Relaxed point defects in Se3Cd4S5Mg4 (P-4m2)

Each is one defect in a periodic cell, named by the atoms that it adds and removes. Nearby atoms may have rearranged, and its site needn't be the most stable one. Unless it was free, the lattice is the bulk crystal's, which may come from another functional.

One S vacancy (Cd32Mg32S39Se24, charge +2), relaxed in r2SCAN:
127
Lattice="8.3233 8.3233 0 -8.3233 8.3233 0 0 0 23.2825" pbc="T T T"
Se -4.168 8.325 0.001
Se 4.172 8.324 0.002
Cd 0 2.053 1.513
Cd -4.151 6.204 1.55
Cd 4.156 10.446 1.549
Cd 0.004 14.596 1.513
Cd 0.006 6.25 1.604
Cd 4.162 6.205 1.552
Cd -4.156 10.445 1.55
Cd 0 10.398 1.603
Se -2.056 2.156 3.203
Se 2.056 2.154 3.204
Se -2.095 6.255 3.231
Se 2.105 6.254 3.232
Se -2.1 10.396 3.23
Se 2.1 10.394 3.231
Se -2.051 14.497 3.207
Se 2.06 14.494 3.203
Cd -5.61 8.324 4.407
Cd 5.615 8.328 4.408
Cd -2.014 8.325 4.848
Cd 2.018 8.324 4.849
Cd -2.107 4.207 4.867
Cd 2.11 4.206 4.869
Cd -2.107 12.443 4.868
Cd 2.11 12.443 4.868
S 0.001 4.241 6.328
S 0.002 12.408 6.329
S -4.16 4.163 6.358
S -4.12 8.324 6.374
S 0.002 8.324 6.371
S 4.125 8.325 6.375
S -4.159 12.486 6.36
Mg -4.141 6.224 7.677
Mg 4.143 6.225 7.677
Mg 0.002 6.289 7.712
Mg -4.14 10.424 7.678
Mg 0.002 10.359 7.711
Mg 4.143 10.425 7.677
Mg 0.001 2.622 8.069
Mg 0.001 14.031 8.067
S -6.213 6.244 9.022
S -2.086 6.234 9.012
S 2.089 6.234 9.013
S 6.215 6.243 9.022
S -6.213 10.404 9.022
S -2.085 10.415 9.012
S 2.089 10.415 9.012
S 6.215 10.404 9.023
Mg -2.131 4.188 10.399
Mg 2.134 4.188 10.4
Mg -6.24 8.324 10.39
Mg -2.087 8.325 10.353
Mg 2.089 8.325 10.354
Mg 6.244 8.323 10.391
Mg -2.131 12.461 10.401
Mg 2.135 12.461 10.4
S 0.001 4.145 11.608
S 0.001 8.323 11.634
S 0.002 12.503 11.608
S -4.159 4.162 11.718
S 4.162 4.162 11.718
S -8.321 8.324 11.654
S -4.16 8.324 11.664
S 4.162 8.324 11.663
Mg 0.002 2.083 12.998
Mg 0.002 6.242 12.97
Mg -4.161 6.26 13.029
Mg 4.165 6.261 13.029
Mg -4.161 10.387 13.029
Mg 0.001 10.406 12.97
Mg 4.163 10.387 13.03
Mg 0.001 14.565 12.998
S -2.069 2.081 14.303
S 2.073 2.08 14.304
S -2.064 6.241 14.292
S 2.068 6.241 14.292
S -2.064 10.405 14.292
S 2.067 10.406 14.293
S -2.069 14.567 14.304
S 2.072 14.567 14.304
Mg -2.074 4.165 15.628
Mg 2.077 4.165 15.628
Mg -6.248 8.324 15.633
Mg -2.067 8.323 15.621
Mg 2.07 8.323 15.622
Mg 6.251 8.324 15.632
Mg -2.075 12.482 15.628
Mg 2.078 12.483 15.629
S 0.001 0.001 16.934
S -4.16 4.162 16.92
S 0.001 4.166 16.935
S 4.163 4.162 16.92
S -4.155 8.324 16.915
S 0.002 8.324 16.931
S 4.159 8.323 16.915
S 0.001 12.481 16.934
Cd 0.003 2.081 18.399
Cd -4.153 6.243 18.392
Cd 0.002 6.248 18.406
Cd 4.157 6.243 18.392
Cd -4.153 10.404 18.392
Cd 0.002 10.399 18.406
Cd 4.157 10.404 18.392
Cd 0.001 14.566 18.399
Se -2.083 2.084 20.008
Se -6.237 6.241 20.008
Se 6.24 6.24 20.009
Se -2.08 6.256 20.022
Se 2.084 6.257 20.022
Se -6.236 10.409 20.009
Se -2.08 10.391 20.022
Se 2.084 10.392 20.022
Cd -2.054 4.166 21.602
Cd 2.059 4.168 21.603
Cd -6.203 8.325 21.594
Cd -2.081 8.323 21.643
Cd 2.086 8.325 21.643
Cd 6.207 8.324 21.595
Cd -2.055 12.481 21.602
Cd 2.058 12.483 21.601
Se 0.002 0.001 23.201
Se -4.16 4.164 23.21
Se 4.164 4.163 23.213
Se 0.003 4.177 23.269
Se 0.002 8.324 23.277
Se 0.002 12.471 23.27

One Se vacancy (Cd32Mg32S40Se23, charge -2), relaxed in r2SCAN:
127
Lattice="8.3233 8.3233 0 -8.3233 8.3233 0 0 0 23.2825" pbc="T T T"
Se -4.162 4.162 0.004
Se 4.161 4.163 0.003
Se 0.001 8.325 0.007
Se -0.001 3.833 0.106
Se -0.001 12.815 0.106
Cd -0.007 1.362 1.531
Cd -0.002 6.092 1.52
Cd -0.002 10.558 1.521
Cd -0.007 15.288 1.528
Cd -4.254 6.297 1.588
Cd 4.251 6.299 1.587
Cd 4.25 10.349 1.588
Cd -4.255 10.351 1.587
Se -2.096 6.254 3.163
Se 2.092 6.252 3.162
Se -2.097 10.396 3.162
Se 2.092 10.396 3.163
Se -2.04 2.108 3.257
Se 2.032 2.105 3.251
Se -2.039 14.542 3.256
Se 2.032 14.544 3.25
Cd -2.099 4.189 4.815
Cd 2.097 4.185 4.812
Cd -6.218 8.324 4.81
Cd -2.07 8.325 4.783
Cd 2.068 8.324 4.783
Cd 6.215 8.325 4.812
Cd -2.1 12.461 4.815
Cd 2.096 12.464 4.812
S -0.001 0.001 6.33
S 0 4.188 6.327
S -4.132 8.324 6.335
S -0.001 8.324 6.318
S 4.129 8.324 6.336
S -0.001 12.461 6.327
S -4.164 4.163 6.356
S 4.159 4.162 6.355
Mg 0 2.088 7.609
Mg -4.161 6.249 7.639
Mg 4.158 6.248 7.639
Mg 0 6.251 7.638
Mg -4.16 10.399 7.639
Mg -0.001 10.398 7.638
Mg 4.158 10.4 7.639
Mg 0 14.56 7.608
S -2.077 2.081 8.976
S 2.076 2.081 8.978
S -2.079 6.244 8.991
S 2.078 6.244 8.992
S -2.079 10.404 8.991
S 2.078 10.404 8.991
S -2.077 14.566 8.976
S 2.075 14.566 8.977
Mg -2.079 4.158 10.303
Mg 2.08 4.158 10.304
Mg -6.25 8.324 10.297
Mg -2.083 8.324 10.311
Mg 2.084 8.324 10.311
Mg 6.251 8.323 10.296
Mg -2.079 12.49 10.304
Mg 2.08 12.489 10.304
S 0 0 11.64
S -4.161 4.162 11.64
S 0 4.154 11.643
S 4.162 4.161 11.639
S -4.169 8.323 11.636
S 0 8.323 11.641
S 4.171 8.323 11.636
S 0 12.493 11.643
Mg 0.001 2.074 12.984
Mg -4.165 6.244 12.976
Mg 0.001 6.24 12.97
Mg 4.168 6.244 12.976
Mg -4.165 10.403 12.976
Mg 0.001 10.407 12.97
Mg 4.168 10.403 12.976
Mg 0.001 14.573 12.984
S -6.242 6.245 14.303
S -2.08 6.246 14.287
S 2.082 6.247 14.287
S 6.244 6.246 14.303
S -6.241 10.401 14.303
S -2.08 10.4 14.288
S 2.082 10.399 14.287
S 6.244 10.4 14.302
Mg -2.076 4.165 15.639
Mg 2.08 4.166 15.641
Mg -2.073 8.323 15.643
Mg 2.077 8.323 15.644
Mg -2.076 12.481 15.64
Mg 2.08 12.479 15.64
Mg -6.237 8.323 15.669
Mg 6.24 8.323 15.67
S -4.159 4.159 16.925
S 0.002 4.201 16.937
S 4.164 4.163 16.925
S 0.002 12.445 16.937
S -8.322 8.323 16.952
S -4.138 8.323 16.951
S 0.002 8.323 16.959
S 4.142 8.322 16.952
Cd 0 2.115 18.462
Cd -4.134 6.226 18.465
Cd 4.14 6.227 18.471
Cd 0.004 6.256 18.5
Cd -4.136 10.42 18.467
Cd 0.002 10.389 18.5
Cd 4.138 10.418 18.47
Cd 0.001 14.53 18.462
Se -6.216 6.261 20.018
Se 6.221 6.266 20.022
Se -6.218 10.386 20.018
Se 6.22 10.382 20.022
Se -2.071 6.237 20.115
Se 2.076 6.238 20.119
Se -2.072 10.41 20.115
Se 2.074 10.409 20.118
Cd -2.034 4.088 21.701
Cd 2.033 4.087 21.702
Cd -6.954 8.322 21.714
Cd 6.979 8.324 21.719
Cd -2.033 12.56 21.701
Cd 2.033 12.56 21.702
Cd -2.231 8.323 21.77
Cd 2.237 8.324 21.776
Se -4.495 8.324 23.172
Se 4.503 8.324 23.173

One Cd vacancy (Cd31Mg32S40Se24, charge -1, atomic moments summing to 0.7 μB), relaxed in r2SCAN:
127
Lattice="8.3233 8.3233 0 -8.3233 8.3233 0 0 0 23.2825" pbc="T T T"
Se -4.177 8.347 0.016
Se -0.001 8.259 0.036
Se 4.176 8.346 0.016
Se -4.182 12.461 0.016
Se -0.002 12.55 0.036
Se 4.179 12.461 0.016
Se 0 0.249 0.105
Se -0.003 3.909 0.105
Cd -0.003 6.074 1.616
Cd -4.163 6.242 1.617
Cd 4.159 6.242 1.617
Cd 0 10.405 1.633
Cd -0.002 14.729 1.617
Cd -4.348 10.402 1.73
Cd 4.348 10.402 1.729
Se -1.789 2.079 3.097
Se 1.789 2.08 3.097
Se -2.081 6.215 3.245
Se 2.077 6.214 3.245
Se -6.244 6.269 3.244
Se 6.24 6.269 3.243
Se -2.118 10.404 3.206
Se 2.118 10.404 3.206
Cd -2.077 4.024 4.781
Cd 2.077 4.024 4.782
Cd -2.082 8.319 4.829
Cd 2.082 8.319 4.829
Cd -6.245 8.459 4.782
Cd 6.246 8.459 4.781
Cd -2.085 12.489 4.829
Cd 2.085 12.489 4.829
S 0 0.003 6.328
S -4.153 4.154 6.316
S 0 4.159 6.33
S 4.153 4.154 6.316
S -4.17 8.33 6.317
S 0 8.328 6.328
S 4.17 8.33 6.316
S 0 12.481 6.327
Mg 0 2.08 7.625
Mg -4.161 6.242 7.611
Mg 0 6.231 7.621
Mg 4.161 6.242 7.611
Mg -4.16 10.404 7.63
Mg 0 10.405 7.639
Mg 4.161 10.403 7.63
Mg 0 14.577 7.618
S -6.239 6.239 8.968
S -2.084 6.246 8.969
S 2.084 6.246 8.969
S 6.24 6.239 8.968
S -6.239 10.403 8.979
S -2.081 10.405 8.98
S 2.081 10.405 8.98
S 6.239 10.403 8.979
Mg -2.081 4.163 10.29
Mg 2.082 4.164 10.29
Mg -6.242 8.32 10.29
Mg -2.082 8.321 10.296
Mg 2.082 8.321 10.296
Mg 6.243 8.32 10.29
Mg -2.082 12.489 10.296
Mg 2.082 12.488 10.295
S 0.001 -0.001 11.632
S -4.161 4.162 11.634
S 0 4.162 11.631
S 4.161 4.163 11.634
S -4.162 8.323 11.635
S 0 8.322 11.635
S 4.163 8.322 11.635
S 0 12.487 11.635
Mg 0 2.08 12.962
Mg -4.161 6.242 12.963
Mg 0 6.241 12.963
Mg 4.161 6.242 12.963
Mg -4.163 10.405 12.962
Mg 0 10.404 12.962
Mg 4.164 10.404 12.962
Mg 0 14.568 12.964
S -2.081 2.081 14.295
S 2.081 2.081 14.295
S -6.242 6.244 14.293
S -2.08 6.241 14.293
S 2.081 6.241 14.293
S 6.242 6.244 14.293
S -2.081 10.404 14.292
S 2.082 10.404 14.292
Mg -2.082 4.162 15.634
Mg 2.082 4.162 15.634
Mg -6.242 8.324 15.634
Mg -2.082 8.323 15.628
Mg 2.082 8.322 15.628
Mg 6.242 8.323 15.634
Mg -2.083 12.487 15.628
Mg 2.083 12.487 15.628
S -4.165 4.167 16.948
S 0 4.162 16.941
S 4.165 4.167 16.949
S -4.159 8.319 16.945
S 0 8.324 16.941
S 4.158 8.318 16.945
S 8.323 8.322 16.945
S 0 12.487 16.937
Cd 0 6.243 18.445
Cd -4.163 10.404 18.447
Cd -0.001 10.406 18.439
Cd 4.162 10.403 18.447
Cd -0.001 14.563 18.448
Cd 0 2.081 18.457
Cd -4.163 6.244 18.463
Cd 4.162 6.243 18.464
Se -2.073 6.228 20.071
Se 2.072 6.228 20.073
Se -6.25 6.259 20.074
Se 6.25 6.259 20.074
Se -6.235 10.405 20.051
Se -2.074 10.406 20.06
Se 2.073 10.406 20.06
Se 6.233 10.404 20.05
Cd -2.003 4.147 21.733
Cd 1.998 4.147 21.735
Cd -6.32 8.34 21.736
Cd -2.099 8.321 21.701
Cd 2.098 8.321 21.701
Cd 6.319 8.34 21.737
Cd -2.103 12.49 21.705
Cd 2.099 12.49 21.705

One interstitial S atom (Cd32Mg32S41Se24, charge -2), relaxed in r2SCAN:
129
Lattice="8.3233 8.3233 0 -8.3233 8.3233 0 0 0 23.2825" pbc="T T T"
Se -4.161 8.322 0.01
Se 4.169 8.322 0.003
Cd 0.037 2.102 1.632
Cd -4.133 6.235 1.641
Cd 0.037 6.226 1.605
Cd 4.172 6.237 1.637
Cd -4.151 10.417 1.636
Cd 0.032 10.411 1.584
Cd 4.194 10.414 1.626
Cd 0.045 14.578 1.571
Se -2.047 2.114 3.234
Se -2.032 6.198 3.227
Se 2.089 6.202 3.247
Se -6.232 6.325 3.222
Se 6.298 6.362 3.179
Se -2.036 10.439 3.211
Se 2.093 10.432 3.219
Se 2.105 2.13 3.265
Cd -2.004 8.311 4.792
Cd 2.118 8.318 4.822
Cd -1.934 12.598 4.752
Cd 2.075 12.553 4.819
Cd -1.972 4.145 4.94
Cd -6.242 8.388 4.929
Cd 6.302 8.39 4.919
Cd 2.082 4.162 4.999
S -4.158 4.203 6.236
S 4.324 4.349 6.191
S 0.043 8.343 6.3
S -4.068 8.354 6.262
S 4.171 8.371 6.299
S 0.043 12.578 6.345
S 0.026 0.074 6.397
S 0.026 4.095 6.476
Mg -3.85 10.551 7.404
Mg -4.098 6.251 7.579
Mg 0.057 10.45 7.606
Mg 4.067 10.475 7.602
Mg 0.045 6.255 7.658
Mg 4.248 6.325 7.688
Mg 0.021 14.678 7.758
Mg 0.03 1.974 8.107
S -5.824 10.678 8.639
S -6.138 6.26 8.918
S -2.059 6.295 8.928
S 2.135 6.321 8.94
S -1.969 10.443 8.942
S 2.047 10.45 8.98
S 5.979 10.488 8.97
S 6.27 6.302 9.075
Mg -5.904 8.533 9.93
Mg 2.133 4.181 10.218
S 0.246 0.928 10.325
Mg -2.126 4.19 10.268
Mg -2.036 8.355 10.271
Mg 2.101 8.362 10.32
Mg -2.081 12.51 10.312
Mg 2.072 12.542 10.307
Mg 6.35 8.361 10.607
S 0.012 4.269 11.521
S -4.203 4.214 11.622
S -4.107 8.347 11.591
S 0.006 8.332 11.622
S -4.159 12.485 11.619
S 4.084 8.319 11.729
S -0.011 12.434 11.654
Mg -0.025 2.007 12.657
Mg -0.029 6.245 12.932
Mg -4.207 6.262 12.938
S 7.464 8.087 12.935
Mg -4.176 10.415 12.938
Mg 4.142 6.191 13.022
Mg -0.02 10.368 12.98
Mg 4.141 10.462 12.977
Mg -0.188 14.224 13.319
S 2.036 2.077 14.18
S -2.152 2.351 14.269
S 2.013 6.204 14.31
S -2.118 6.288 14.267
S -2.109 10.302 14.305
S 2.041 10.39 14.32
S 2.082 14.461 14.335
S -2.347 14.158 14.585
Mg 6.37 8.298 15.132
Mg -6.36 8.312 15.475
Mg 2.013 4.095 15.57
Mg -2.142 4.265 15.642
Mg -2.12 8.278 15.646
Mg 2.081 8.29 15.599
Mg 2.085 12.426 15.677
Mg -2.218 12.191 15.837
S 4.247 8.304 16.768
S -0.04 4.163 16.948
S -4.254 8.291 16.895
S -0.012 8.291 16.949
S 8.256 8.303 16.851
S -0.024 12.4 16.984
S 4.135 12.484 17.013
S 3.991 4.018 17.059
Cd -0.062 2.031 18.329
Cd 4.174 6.259 18.263
Cd 4.193 10.298 18.313
Cd -0.059 14.573 18.326
Cd 0.01 6.215 18.432
Cd -4.226 6.26 18.422
Cd -4.269 10.267 18.49
Cd 0.016 10.338 18.463
Se -2.108 6.233 20.024
Se 2.129 6.239 20
Se 6.203 6.221 19.992
Se -2.114 10.36 20.034
Se 2.135 10.363 20.018
Se 6.219 10.374 20.019
Se 2.006 14.559 20.022
Se 1.967 2.035 20.064
Cd -2.09 4.135 21.625
Cd 2.09 4.157 21.616
Cd 2.101 8.294 21.643
Cd 6.232 8.291 21.625
Cd -2.094 12.47 21.618
Cd 2.094 12.46 21.609
Cd -6.251 8.286 21.672
Cd -2.083 8.291 21.664
Se 0.004 4.16 23.243
Se 0.005 12.487 23.233
Se -0.017 0.028 23.267
Se -4.165 4.168 23.265
Se 4.162 4.163 23.266
Se 0.015 8.312 23.263

One interstitial S atom (Cd32Mg32S41Se24, charge -1, atomic moments summing to 0.7 μB), relaxed in r2SCAN:
129
Lattice="8.3233 8.3233 0 -8.3233 8.3233 0 0 0 23.2825" pbc="T T T"
Se -4.16 8.323 0.004
Se 4.168 8.32 -0.001
Cd 0.033 2.097 1.616
Cd -4.137 6.237 1.633
Cd 0.028 6.234 1.602
Cd 4.168 6.239 1.634
Cd -4.154 10.416 1.625
Cd 0.025 10.413 1.589
Cd 4.191 10.411 1.618
Cd 0.035 14.576 1.583
Se -2.049 2.1 3.228
Se -2.042 6.209 3.229
Se 2.083 6.209 3.246
Se -6.234 6.307 3.227
Se 6.285 6.329 3.197
Se -2.049 10.43 3.213
Se 2.093 10.421 3.217
Se 2.097 2.114 3.253
Cd -2.031 8.318 4.801
Cd 2.1 8.32 4.825
Cd 2.074 12.531 4.814
Cd -1.993 12.564 4.777
Cd -1.992 4.143 4.906
Cd -6.251 8.372 4.906
Cd 6.29 8.374 4.898
Cd 2.056 4.157 4.952
S -4.158 4.185 6.248
S 4.261 4.29 6.231
S -4.101 8.342 6.283
S 0.024 8.328 6.307
S 4.168 8.352 6.301
S 0.024 12.542 6.329
S 0.018 0.049 6.403
S 0.01 4.084 6.453
Mg -3.948 10.508 7.457
Mg -4.111 6.236 7.578
Mg 0.027 6.238 7.643
Mg 0.027 10.432 7.605
Mg 4.085 10.451 7.59
Mg 4.214 6.299 7.666
Mg 0.013 14.619 7.708
Mg 0.004 1.982 8.004
S -5.951 10.597 8.738
S -6.163 6.236 8.922
S -2.07 6.283 8.934
S 2.112 6.291 8.943
S -2.014 10.439 8.946
S 6.261 6.299 9.035
S 2.052 10.432 8.956
S 6.04 10.473 8.966
Mg -5.89 8.435 10.002
Mg -2.111 4.201 10.283
Mg 2.11 4.189 10.261
Mg -2.037 8.35 10.27
Mg 2.065 8.35 10.294
Mg -2.085 12.513 10.303
Mg 2.088 12.506 10.293
Mg 6.249 8.386 10.448
S 0.289 0.884 10.573
S -4.187 4.197 11.624
S 4.165 4.168 11.625
S 0 4.273 11.566
S -4.085 8.332 11.624
S -0.003 8.336 11.625
S 0.001 12.417 11.624
S 4.06 8.334 11.681
S 7.45 8.039 12.672
Mg -0.052 2.082 12.799
Mg -4.18 10.417 12.947
Mg -4.174 6.245 12.956
Mg 4.145 6.224 12.988
Mg -0.017 6.268 12.955
Mg -0.017 10.37 12.981
Mg 4.131 10.445 12.966
Mg -0.1 14.22 13.248
S 2.034 2.07 14.213
S -2.138 2.291 14.279
S 2.043 6.221 14.304
S -2.099 6.281 14.29
S -2.106 10.347 14.303
S 2.051 10.404 14.314
S 2.097 14.496 14.328
S -2.262 14.284 14.509
Mg 6.353 8.328 15.245
Mg -6.284 8.32 15.543
Mg 2.034 4.119 15.582
Mg -2.099 8.305 15.644
Mg 2.095 8.306 15.605
Mg -2.119 4.247 15.656
Mg 2.095 12.444 15.673
Mg -2.176 12.281 15.792
S 4.251 8.323 16.791
S 8.284 8.313 16.845
S -0.02 4.165 16.944
S -4.209 8.309 16.921
S 0.005 8.308 16.94
S 4.041 4.071 17.016
S -0.011 12.433 16.966
S 4.148 12.491 16.998
Cd -0.043 2.043 18.35
Cd 4.176 6.279 18.296
Cd 4.19 10.325 18.342
Cd -0.042 14.582 18.347
Cd 0.013 6.231 18.425
Cd -4.199 6.258 18.437
Cd -4.235 10.327 18.477
Cd 0.013 10.362 18.452
Se 1.998 2.048 20.05
Se -2.088 6.239 20.028
Se 2.125 6.248 19.999
Se 6.216 6.233 19.994
Se -2.099 10.38 20.034
Se 2.125 10.375 20.016
Se 6.232 10.38 20.018
Se 2.024 14.566 20.02
Cd -2.08 4.141 21.632
Cd 2.094 4.165 21.617
Cd 2.099 8.304 21.644
Cd 6.235 8.299 21.633
Cd -2.086 12.484 21.628
Cd 2.094 12.468 21.618
Cd -6.246 8.297 21.666
Cd -2.081 8.306 21.662
Se 0.012 4.163 23.246
Se 0.008 12.491 23.242
Se -0.011 0.019 23.264
Se -4.16 4.167 23.264
Se 4.164 4.167 23.265
Se 0.014 8.32 23.263

One interstitial Se atom (Cd32Mg32S40Se25, charge -2), loosely relaxed in r2SCAN:
129
Lattice="8.3233 8.3233 0 -8.3233 8.3233 0 0 0 23.2825" pbc="T T T"
Se -4.159 8.328 0.009
Se 4.168 8.324 -0.001
Cd 0.045 2.101 1.642
Cd -4.133 6.236 1.629
Cd 0.05 6.22 1.592
Cd 4.171 6.236 1.626
Cd -4.145 10.417 1.641
Cd 0.037 10.41 1.582
Cd 4.196 10.414 1.621
Cd 0.055 14.584 1.557
Se -2.049 2.099 3.232
Se -2.026 6.188 3.201
Se 2.095 6.193 3.239
Se -6.229 6.328 3.213
Se 6.304 6.364 3.157
Se -2.027 10.434 3.212
Se 2.098 10.428 3.216
Se 2.114 2.128 3.272
Cd -1.912 12.608 4.731
Cd -1.983 8.289 4.771
Cd 2.118 8.307 4.812
Cd 2.074 12.556 4.803
Cd -1.984 4.142 4.916
Cd -6.229 8.382 4.932
Cd 6.28 8.372 4.917
Cd 2.113 4.161 5.004
S -4.161 4.191 6.219
S 4.358 4.365 6.178
S -4.041 8.323 6.24
S 0.05 8.338 6.298
S 4.158 8.346 6.304
S 0.05 12.572 6.34
S 0.019 0.056 6.379
S 0.026 4.114 6.439
Mg -3.782 10.54 7.341
Mg -4.09 6.229 7.57
Mg 0.068 10.445 7.602
Mg 4.046 10.463 7.583
Mg 0.05 6.255 7.661
Mg 4.24 6.308 7.716
Mg 0.014 14.666 7.751
Mg 0.023 2.014 7.995
S -5.788 10.65 8.501
S -6.139 6.253 8.906
S -2.057 6.282 8.926
S -1.954 10.438 8.937
S 5.969 10.487 8.924
S 2.123 6.261 8.965
S 2.047 10.431 8.985
S 6.278 6.316 9.099
Mg -5.811 8.538 9.854
Mg 2.039 4.04 10.21
Mg -2.117 4.17 10.271
Mg -2.019 8.346 10.267
Mg 2.099 8.329 10.316
Mg -2.1 12.502 10.315
Mg 2.07 12.531 10.304
Se 0.313 1.097 10.387
Mg 6.338 8.385 10.629
S 4.115 4.125 11.584
S -0.03 4.321 11.597
S -4.084 8.338 11.586
S 0.012 8.354 11.628
S -0.018 12.442 11.649
S 4.119 12.522 11.618
S 4.08 8.314 11.738
Mg -0.071 2.087 12.819
Mg -4.207 6.252 12.932
Mg -4.194 10.404 12.937
Mg 4.1 6.159 12.993
Mg -0.044 6.297 12.97
S 7.497 8.106 12.964
Mg -0.031 10.383 12.986
Mg 4.123 10.459 12.987
Mg -0.184 14.23 13.317
S 2.043 2.096 14.234
S -2.191 2.346 14.322
S 2.007 6.216 14.329
S -2.138 6.297 14.292
S -2.122 10.304 14.307
S 2.03 10.396 14.331
S 2.087 14.457 14.338
S -2.369 14.149 14.539
Mg 6.358 8.272 15.134
Mg -6.371 8.306 15.482
Mg 2.026 4.119 15.604
Mg 2.081 8.299 15.613
Mg -2.154 4.281 15.67
Mg -2.135 8.289 15.661
Mg 2.085 12.43 15.688
Mg -2.226 12.204 15.825
S 4.242 8.302 16.784
S -4.266 8.295 16.908
S 8.244 8.294 16.856
S -0.043 4.169 16.957
S -0.019 8.297 16.954
S -0.034 12.409 16.979
S 4.124 12.491 17.035
S 4.006 4.035 17.079
Cd -0.064 2.027 18.324
Cd 4.175 6.27 18.286
Cd 4.196 10.297 18.32
Cd -0.058 14.571 18.337
Cd 0.007 6.224 18.438
Cd -4.226 6.268 18.437
Cd -4.269 10.274 18.493
Cd 0.01 10.348 18.461
Se -2.107 6.236 20.033
Se 2.124 6.243 20.008
Se 6.207 6.227 20.005
Se -2.113 10.364 20.037
Se 2.131 10.365 20.013
Se 6.222 10.377 20.02
Se 2.005 14.561 20.032
Se 1.964 2.036 20.059
Cd -2.084 4.136 21.627
Cd 2.093 4.154 21.614
Cd 2.101 8.302 21.642
Cd 6.235 8.299 21.631
Cd -2.091 12.472 21.621
Cd 2.097 12.457 21.608
Cd -6.247 8.292 21.672
Cd -2.08 8.297 21.667
Se 0.01 4.15 23.242
Se 0.009 12.485 23.232
Se -0.012 0.037 23.265
Se -4.162 4.166 23.261
Se 0.019 8.313 23.263
Se -4.16 12.481 23.265

One interstitial Se atom (Cd32Mg32S40Se25, charge -1, atomic moments summing to 0.6 μB), relaxed in r2SCAN:
129
Lattice="8.3233 8.3233 0 -8.3233 8.3233 0 0 0 23.2825" pbc="T T T"
Se -4.161 8.324 0.004
Se 4.168 8.321 -0.002
Cd 0.042 2.094 1.613
Cd -4.137 6.237 1.626
Cd 0.033 6.234 1.597
Cd 4.17 6.236 1.623
Cd -4.147 10.416 1.623
Cd 0.029 10.41 1.587
Cd 4.19 10.413 1.614
Cd 0.042 14.575 1.577
Se -2.045 2.089 3.217
Se -2.04 6.213 3.22
Se 2.088 6.213 3.24
Se -6.229 6.302 3.224
Se 6.287 6.325 3.186
Se -2.043 10.429 3.213
Se 2.095 10.421 3.217
Se 2.105 2.11 3.253
Cd -2.019 8.316 4.797
Cd 2.107 8.32 4.822
Cd 2.073 12.531 4.813
Cd -1.975 12.567 4.768
Cd -1.984 4.138 4.876
Cd 2.071 4.16 4.939
Cd -6.241 8.367 4.901
Cd 6.284 8.363 4.889
S -4.144 4.161 6.223
S 4.275 4.299 6.215
S -4.089 8.333 6.281
S 0.031 8.33 6.307
S 4.17 8.345 6.304
S 0.03 12.549 6.333
S 0.019 0.041 6.386
S 0.015 4.092 6.429
Mg -3.92 10.516 7.427
Mg -4.079 6.205 7.544
Mg 0.037 6.237 7.635
Mg 0.038 10.436 7.601
Mg 4.089 10.446 7.589
Mg 4.213 6.292 7.668
Mg 0.019 14.629 7.72
Mg 0.002 1.996 7.943
S -5.936 10.603 8.686
S -6.128 6.205 8.883
S -2.057 6.277 8.927
S 2.111 6.277 8.948
S -2.006 10.437 8.939
S 6.257 6.296 9.041
S 2.058 10.425 8.958
S 6.045 10.469 8.964
Mg -5.753 8.403 9.912
Mg -2.11 4.198 10.287
Mg 2.092 4.162 10.261
Mg -2.004 8.346 10.264
Mg 2.06 8.342 10.292
Mg -2.092 12.507 10.305
Mg 2.091 12.502 10.293
Mg 6.204 8.377 10.465
Se 0.362 0.864 10.585
S -4.187 4.193 11.626
S 4.151 4.158 11.62
S -0.012 4.284 11.589
S -4.042 8.327 11.618
S 0.007 8.344 11.635
S -0.002 12.437 11.622
S 4.036 8.332 11.699
S 7.398 8.085 12.725
Mg -0.078 2.125 12.891
Mg -4.191 10.41 12.946
Mg -4.178 6.244 12.956
Mg 4.131 6.21 12.997
Mg -0.026 6.28 12.972
Mg -0.026 10.386 12.982
Mg 4.121 10.449 12.983
Mg -0.128 14.255 13.243
S 2.038 2.079 14.242
S -2.17 2.316 14.325
S 2.034 6.221 14.318
S -2.111 6.289 14.301
S -2.115 10.344 14.303
S 2.036 10.413 14.322
S 2.083 14.506 14.316
S -2.283 14.259 14.517
Mg 6.339 8.318 15.231
Mg 2.033 4.127 15.607
Mg -6.292 8.318 15.554
Mg 2.087 8.312 15.611
Mg -2.137 4.274 15.688
Mg -2.107 8.311 15.654
Mg 2.081 12.458 15.671
Mg -2.187 12.269 15.802
S 4.244 8.321 16.792
S 8.269 8.31 16.842
S -4.217 8.31 16.929
S -0.002 8.311 16.945
S 4.038 4.071 17.035
S -0.029 4.171 16.957
S -0.02 12.434 16.969
S 4.124 12.504 17.012
Cd -0.054 2.038 18.346
Cd 4.175 6.283 18.301
Cd 4.184 10.326 18.336
Cd -0.052 14.583 18.348
Cd 0.01 6.238 18.436
Cd -4.209 6.266 18.454
Cd -4.239 10.324 18.487
Cd 0.012 10.365 18.455
Se 1.988 2.047 20.049
Se -2.093 6.239 20.035
Se 2.124 6.247 20.003
Se 6.212 6.234 20
Se -2.1 10.378 20.038
Se 2.123 10.375 20.016
Se 6.223 10.382 20.016
Se 2.012 14.566 20.026
Cd -2.08 4.138 21.632
Cd 2.092 4.162 21.616
Cd 2.099 8.306 21.644
Cd 6.234 8.303 21.632
Cd -2.084 12.483 21.627
Cd 2.093 12.466 21.617
Cd -6.247 8.299 21.667
Cd -2.081 8.306 21.665
Se 0.012 4.161 23.247
Se 0.009 12.487 23.242
Se -0.011 0.018 23.263
Se -4.16 4.167 23.262
Se 0.015 8.32 23.262
Se -4.159 12.486 23.261
